Relaxed structures: P4/nmm LaOCl(001) on Fm-3m LiCl(100)

4 cells of LaOCl(001) on 5 of LiCl(100), with [010] along [01-3]; the film is strained by −2.0% and −2.0% in the plane and +2.4% along its normal. The learned potential PET-MAD placed the film on the substrate, for up to three pairs of terminations. DFT then relaxed up to 6 Å on each side of the interface, with the rest of the substrate held and the rest of the film rigid, and the same atoms of each slab alone.

The interface (64 Cl, 24 La, 40 Li and 24 O atoms), relaxed in r2SCAN+rVV10:
152
Lattice="3.5939 7.1879 0 -7.1879 3.5939 0 0 0 53.76" pbc="T T F"
Cl -3.591 3.591 6.687
Cl 0.003 3.591 6.687
Cl -3.591 7.185 6.687
Cl 0.003 7.185 6.687
Cl -3.591 10.779 6.687
Li -1.794 1.8 6.863
Li -5.388 5.394 6.863
Li -1.794 5.394 6.863
Li 1.8 5.394 6.863
Li -1.794 8.988 6.863
Li -7.179 3.6 9.228
Li -3.585 3.6 9.228
Li 0.009 3.6 9.228
Li -3.585 7.194 9.228
Li 0.009 7.194 9.228
Cl -1.797 1.794 9.294
Cl -5.391 5.388 9.294
Cl -1.797 5.388 9.294
Cl 1.797 5.388 9.294
Cl -1.797 8.982 9.294
Cl 0 0 11.812
Li -1.797 1.797 11.812
Cl -3.594 3.594 11.812
Cl 0 3.594 11.812
Li -5.391 5.391 11.812
Li -1.797 5.391 11.812
Li 1.797 5.391 11.812
Cl -3.594 7.188 11.812
Cl 0 7.188 11.812
Li -1.797 8.985 11.812
Li 0 0 14.354
Cl -1.797 1.797 14.354
Li -3.594 3.594 14.354
Li 0 3.594 14.354
Cl -5.391 5.391 14.354
Cl -1.797 5.391 14.354
Cl 1.797 5.391 14.354
Li -3.594 7.188 14.354
Li 0 7.188 14.354
Cl -1.797 8.985 14.354
Cl 0 0 16.895
Li -1.797 1.797 16.895
Cl -3.594 3.594 16.895
Cl 0 3.594 16.895
Li -5.391 5.391 16.895
Li -1.797 5.391 16.895
Li 1.797 5.391 16.895
Cl -3.594 7.188 16.895
Cl 0 7.188 16.895
Li -1.797 8.985 16.895
Li 0 0 19.436
Cl -1.797 1.797 19.436
Li -3.594 3.594 19.436
Li 0 3.594 19.436
Cl -5.391 5.391 19.436
Cl -1.797 5.391 19.436
Cl 1.797 5.391 19.436
Li -3.594 7.188 19.436
Li 0 7.188 19.436
Cl -1.797 8.985 19.436
Cl -0.022 3.597 21.945
Cl -3.584 7.212 21.941
Li -1.799 1.771 22.017
Cl -3.571 3.578 21.953
Li -5.386 5.387 21.966
Li -1.794 5.415 22.019
Li 1.767 5.396 22.018
Cl -0.001 7.196 22.003
Cl 3.583 7.169 21.953
Li -1.776 8.988 22.019
Li -3.564 3.618 24.381
Li -0.005 3.561 24.358
Cl -5.373 5.387 24.391
Li -3.623 7.207 24.352
Li -3.572 10.766 24.378
Cl -1.747 1.762 24.611
Cl 1.747 5.346 24.56
Cl -1.834 5.427 24.559
Li -0.019 7.191 24.576
Cl -1.78 9.033 24.596
Cl -0.204 7.268 27.562
Cl -2.054 3.694 27.651
Cl -5.637 5.508 27.692
Cl -3.798 9.092 27.656
La -1.129 1.004 29.042
La -4.724 2.796 29.044
La 0.674 4.598 29.044
La -2.922 6.388 29.046
O -2.927 1.894 30.288
O -0.233 2.801 30.295
O -6.519 3.695 30.297
O -3.821 4.594 30.295
O -1.124 5.497 30.286
O 1.566 6.394 30.287
O -4.718 7.294 30.294
O -2.018 8.184 30.286
La -2.026 3.696 31.539
La -5.62 5.494 31.539
La -0.227 7.29 31.545
La -3.821 9.088 31.539
Cl -1.126 1.001 32.895
Cl -4.72 2.798 32.895
Cl 0.671 4.595 32.895
Cl -2.923 6.392 32.895
Cl -2.026 3.697 34.736
Cl -5.62 5.494 34.736
Cl -0.229 7.291 34.736
Cl -3.823 9.088 34.736
La -1.129 1.002 36.093
La -4.723 2.799 36.093
La 0.668 4.596 36.093
La -2.926 6.393 36.093
O -2.926 1.9 37.345
O -0.231 2.799 37.342
O -6.52 3.697 37.345
O -3.825 4.596 37.342
O -1.129 5.494 37.345
O 1.566 6.393 37.342
O -4.723 7.291 37.345
O -2.028 8.19 37.342
La -2.027 3.698 38.593
La -5.621 5.495 38.593
La -0.23 7.292 38.593
La -3.824 9.089 38.593
Cl -1.126 1.001 39.951
Cl -4.72 2.798 39.951
Cl 0.671 4.595 39.951
Cl -2.923 6.392 39.951
Cl -2.026 3.697 41.792
Cl -5.62 5.494 41.792
Cl -0.229 7.291 41.792
Cl -3.823 9.088 41.792
La -1.127 1.004 43.164
La -4.721 2.801 43.164
La 0.67 4.598 43.164
La -2.924 6.395 43.164
O -2.92 1.903 44.412
O -0.228 2.801 44.412
O -6.514 3.7 44.412
O -3.822 4.598 44.412
O -1.123 5.497 44.412
O 1.569 6.395 44.412
O -4.717 7.294 44.412
O -2.025 8.192 44.412
La -2.026 3.7 45.661
La -5.62 5.497 45.661
La -0.229 7.295 45.661
La -3.823 9.091 45.661
Cl -1.126 1.006 47.104
Cl -4.72 2.803 47.104
Cl 0.671 4.6 47.104
Cl -2.923 6.397 47.104

The strained slab of P4/nmm LaOCl(001) alone (24 Cl, 24 La and 24 O atoms), relaxed in r2SCAN+rVV10:
72
Lattice="3.5939 7.1879 0 -7.1879 3.5939 0 0 0 33.6" pbc="T T F"
Cl -2.025 3.697 7.064
Cl -5.619 5.494 7.064
Cl -0.227 7.291 7.064
Cl -3.821 9.087 7.064
La -1.127 1.002 8.491
La -4.72 2.799 8.492
La 0.671 4.595 8.491
La -2.923 6.393 8.491
O -2.923 1.9 9.741
O -0.227 2.799 9.741
O -6.517 3.697 9.741
O -3.821 4.595 9.741
O -1.126 5.494 9.741
O 1.57 6.392 9.741
O -4.72 7.291 9.741
O -2.024 8.189 9.741
La -2.024 3.697 10.99
La -5.618 5.494 10.99
La -0.228 7.291 10.99
La -3.822 9.088 10.99
Cl -1.126 1.001 12.351
Cl -4.72 2.798 12.351
Cl 0.671 4.595 12.351
Cl -2.923 6.391 12.351
Cl -2.025 3.697 14.193
Cl -5.619 5.494 14.193
Cl -0.228 7.291 14.193
Cl -3.822 9.088 14.193
La -1.129 1.002 15.549
La -4.723 2.799 15.549
La 0.668 4.596 15.549
La -2.926 6.392 15.549
O -2.925 1.9 16.801
O -0.23 2.799 16.798
O -6.519 3.697 16.801
O -3.824 4.596 16.798
O -1.128 5.494 16.801
O 1.567 6.393 16.798
O -4.722 7.291 16.801
O -2.027 8.19 16.798
La -2.027 3.698 18.05
La -5.621 5.495 18.05
La -0.23 7.292 18.05
La -3.824 9.089 18.05
Cl -1.126 1.001 19.407
Cl -4.72 2.798 19.407
Cl 0.671 4.595 19.407
Cl -2.923 6.391 19.407
Cl -2.025 3.697 21.249
Cl -5.619 5.494 21.249
Cl -0.228 7.291 21.249
Cl -3.822 9.088 21.249
La -1.126 1.004 22.621
La -4.72 2.801 22.621
La 0.671 4.598 22.621
La -2.923 6.395 22.621
O -2.92 1.903 23.869
O -0.227 2.801 23.868
O -6.514 3.7 23.869
O -3.821 4.598 23.868
O -1.123 5.497 23.869
O 1.57 6.395 23.868
O -4.717 7.294 23.869
O -2.024 8.192 23.868
La -2.025 3.7 25.117
La -5.619 5.497 25.117
La -0.228 7.294 25.117
La -3.822 9.091 25.117
Cl -1.126 1.006 26.56
Cl -4.72 2.803 26.56
Cl 0.671 4.6 26.56
Cl -2.923 6.397 26.56
